Relaxed structures: WTlOBr4

Biaxial strain was applied to WTlOBr4 in the (100) plane. Positive strain is tensile. Indices refer to the conventional cell of the ordered crystal (C2/m). The atoms and the rest of the lattice relaxed, so that the only stress is the imposed one.

WTlOBr4 (C2/m), -0.8% biaxial strain in the (100) plane, relaxed in r2SCAN+rVV10:
{"group": "C2/m", "cell": {"a": 13.035, "b": 3.752, "c": 7.713, "beta": 107.89}, "sites": [["Br", "4i", 0.1405, 0.5, 0.3392], ["Br", "4i", 0.1461, 0.5, 0.804], ["O", "2c", 0, 0, 0.5], ["Tl", "2a", 0, 0, 0], ["W", "2d", 0, 0.5, 0.5]]}

WTlOBr4 (C2/m), -0.8% biaxial strain in the (100) plane, relaxed in rVV10:
{"group": "C2/m", "cell": {"a": 13.046, "b": 3.8, "c": 7.819, "beta": 108.18}, "sites": [["Br", "4i", 0.1428, 0.5, 0.3396], ["Br", "4i", 0.1489, 0.5, 0.8061], ["O", "2c", 0, 0, 0.5], ["Tl", "2a", 0, 0, 0], ["W", "2d", 0, 0.5, 0.5]]}

WTlOBr4 (C2/m), +0.8% biaxial strain in the (100) plane, relaxed in r2SCAN+rVV10:
{"group": "C2/m", "cell": {"a": 12.923, "b": 3.812, "c": 7.837, "beta": 108.64}, "sites": [["Br", "4i", 0.1402, 0.5, 0.3408], ["Br", "4i", 0.1477, 0.5, 0.8027], ["O", "2c", 0, 0, 0.5], ["Tl", "2a", 0, 0, 0], ["W", "2d", 0, 0.5, 0.5]]}

WTlOBr4 (C2/m), +0.8% biaxial strain in the (100) plane, relaxed in rVV10:
{"group": "C2/m", "cell": {"a": 12.924, "b": 3.861, "c": 7.945, "beta": 108.92}, "sites": [["Br", "4i", 0.1426, 0.5, 0.3413], ["Br", "4i", 0.1505, 0.5, 0.805], ["O", "2c", 0, 0, 0.5], ["Tl", "2a", 0, 0, 0], ["W", "2d", 0, 0.5, 0.5]]}

WTlOBr4 (C2/m), +1.6% biaxial strain in the (100) plane, relaxed in r2SCAN+rVV10:
{"group": "C2/m", "cell": {"a": 12.865, "b": 3.842, "c": 7.899, "beta": 108.98}, "sites": [["Br", "4i", 0.1402, 0.5, 0.3418], ["Br", "4i", 0.1485, 0.5, 0.8019], ["O", "2c", 0, 0, 0.5], ["Tl", "2a", 0, 0, 0], ["W", "2d", 0, 0.5, 0.5]]}

WTlOBr4 (C2/m), +1.6% biaxial strain in the (100) plane, relaxed in rVV10:
{"group": "C2/m", "cell": {"a": 12.865, "b": 3.892, "c": 8.008, "beta": 109.36}, "sites": [["Br", "4i", 0.1425, 0.5, 0.3422], ["Br", "4i", 0.1516, 0.5, 0.8045], ["O", "2c", 0, 0, 0.5], ["Tl", "2a", 0, 0, 0], ["W", "2d", 0, 0.5, 0.5]]}

WTlOBr4 (C2/m), +1.6% biaxial strain in the (100) plane, other dimensions held, relaxed in r2SCAN+rVV10:
{"group": "C2/m", "cell": {"a": 12.999, "b": 3.842, "c": 7.899, "beta": 108.53}, "sites": [["Br", "4i", 0.1393, 0.5, 0.3416], ["Br", "4i", 0.1464, 0.5, 0.8003], ["O", "2c", 0, 0, 0.5], ["Tl", "2a", 0, 0, 0], ["W", "2d", 0, 0.5, 0.5]]}

WTlOBr4 (C2/m), +1.6% biaxial strain in the (100) plane, other dimensions held, relaxed in rVV10:
{"group": "C2/m", "cell": {"a": 13.004, "b": 3.892, "c": 8.008, "beta": 108.82}, "sites": [["Br", "4i", 0.1416, 0.5, 0.3417], ["Br", "4i", 0.1493, 0.5, 0.8026], ["O", "2c", 0, 0, 0.5], ["Tl", "2a", 0, 0, 0], ["W", "2d", 0, 0.5, 0.5]]}
